Relaxed surfaces of RuAl2Tc4W2Mo5 (P4/mmm)

Miller indices refer to the conventional cell with roughly a = 3.1 Å, c = 21.4 Å. A slab's termination, or an adsorbate's site, needn't be the most stable one. Unless it was free, the lattice is the bulk crystal's, which may come from another functional.

A (001) slab (2 Al, 5 Mo, 1 Ru, 4 Tc and 2 W atoms), relaxed in PBEsol with the first 8 atoms held:
14
Lattice="3.0942 0 0 0 3.0942 0 0 0 34.5495" pbc="T T F"
Tc 0 0 11.754
W 1.547 1.547 13.147
Tc 0 0 14.785
Mo 1.547 1.547 16.328
Mo 0 0 17.898
Mo 1.547 1.547 19.467
Mo 0 0 21.035
Mo 1.547 1.547 22.605
Al 1.547 1.547 7.492
Ru 0 0 8.704
Al 1.547 1.547 10.173
Tc 0 0 24.15
W 1.547 1.547 25.801
Tc 0 0 27.082

A (110) slab (10 Al, 25 Mo, 5 Ru, 20 Tc and 10 W atoms), relaxed in PBEsol:
70
Lattice="4.3759 0 0 0 21.4349 0 0 0 23.4918" pbc="T T F"
Al 0 1.393 7.323
Al 0 20.042 7.323
W 0 4.355 7.408
Mo 0 7.523 7.406
Mo 2.188 9.137 7.385
Mo 0 10.717 7.409
Mo 2.188 12.298 7.385
Mo 0 13.912 7.406
W 0 17.08 7.408
Ru 2.188 0 7.517
Tc 2.188 2.981 7.481
Tc 2.188 6.044 7.536
Tc 2.188 15.391 7.536
Tc 2.188 18.454 7.481
W 2.188 4.389 9.518
Mo 2.188 7.588 9.525
Mo 0 9.149 9.51
Mo 2.188 10.717 9.515
Mo 0 12.286 9.51
Mo 2.188 13.847 9.525
W 2.188 17.045 9.518
Ru 0 0 9.585
Al 2.188 1.382 9.621
Tc 0 3.006 9.584
Tc 0 6.033 9.557
Tc 0 15.402 9.557
Tc 0 18.429 9.584
Al 2.188 20.053 9.621
Ru 2.188 0 11.746
Al 0 1.375 11.746
Tc 2.188 3.012 11.746
W 0 4.405 11.746
Tc 2.188 6.059 11.746
Mo 0 7.581 11.746
Mo 2.188 9.156 11.746
Mo 0 10.717 11.746
Mo 2.188 12.279 11.746
Mo 0 13.853 11.746
Tc 2.188 15.376 11.746
W 0 17.03 11.746
Tc 2.188 18.423 11.746
Al 0 20.06 11.746
Ru 0 0 13.906
Al 2.188 1.382 13.871
Tc 0 3.006 13.908
Tc 0 6.033 13.934
Tc 0 15.402 13.934
Tc 0 18.429 13.908
Al 2.188 20.053 13.871
W 2.188 4.389 13.974
Mo 2.188 7.588 13.967
Mo 0 9.149 13.982
Mo 2.188 10.717 13.977
Mo 0 12.286 13.982
Mo 2.188 13.847 13.967
W 2.188 17.045 13.974
Ru 2.188 0 15.974
Tc 2.188 2.981 16.011
Tc 2.188 6.044 15.956
Tc 2.188 15.391 15.956
Tc 2.188 18.454 16.011
W 0 4.355 16.084
Mo 0 7.523 16.086
Mo 2.188 9.137 16.107
Mo 0 10.717 16.083
Mo 2.188 12.298 16.107
Mo 0 13.912 16.086
W 0 17.08 16.084
Al 0 1.393 16.169
Al 0 20.042 16.169
